Relaxed structures from a DFT study of the gas-phase abstraction Ni(dmap)2 + OH → Ni(CH3N(CH3)CH2CH(CH2)O)(dmap) + H2O; dmap: 1-dimethylamino-2-propoxide

They can include metastable forms and fragments. Learned potentials proposed many of the starting structures.

The reactants' complex (10 C, 25 H, 2 N, 1 Ni and 3 O atoms, doublet), relaxed in ωB97X-D3(BJ):
41
pbc="F F F"
Ni 0.019 -0.039 0.024
C -0.268 -0.447 -3.925
H 0.303 -0.049 -4.781
H -1.19 0.144 -3.808
H -0.553 -1.485 -4.15
C 0.547 -0.404 -2.635
H 1.472 -0.999 -2.802
O -0.184 -0.943 -1.565
C 0.945 1.026 -2.276
H 0.064 1.677 -2.35
H 1.748 1.431 -2.92
N 1.365 1.056 -0.854
C 2.675 0.419 -0.642
H 2.881 0.406 0.436
H 2.654 -0.613 -1.016
H 3.466 0.98 -1.171
C 1.372 2.435 -0.333
H 0.35 2.825 -0.4
H 1.67 2.405 0.722
H 2.077 3.051 -0.918
C -0.41 1.252 3.64
H -0.921 2.026 3.046
H 0.531 1.673 4.025
H -1.046 0.981 4.5
C -0.116 0.045 2.755
H 0.419 -0.713 3.37
O 0.692 0.404 1.665
C -1.411 -0.57 2.221
H -2.092 0.238 1.922
H -1.912 -1.232 2.951
N -1.103 -1.315 0.977
C -0.291 -2.519 1.22
H 0.643 -2.24 1.723
H -0.846 -3.239 1.848
H -0.055 -2.978 0.251
C -2.335 -1.672 0.258
H -2.926 -2.387 0.857
H -2.913 -0.757 0.087
H -2.064 -2.112 -0.709
O -1.413 1.263 -0.216
H -1.848 0.977 -1.029
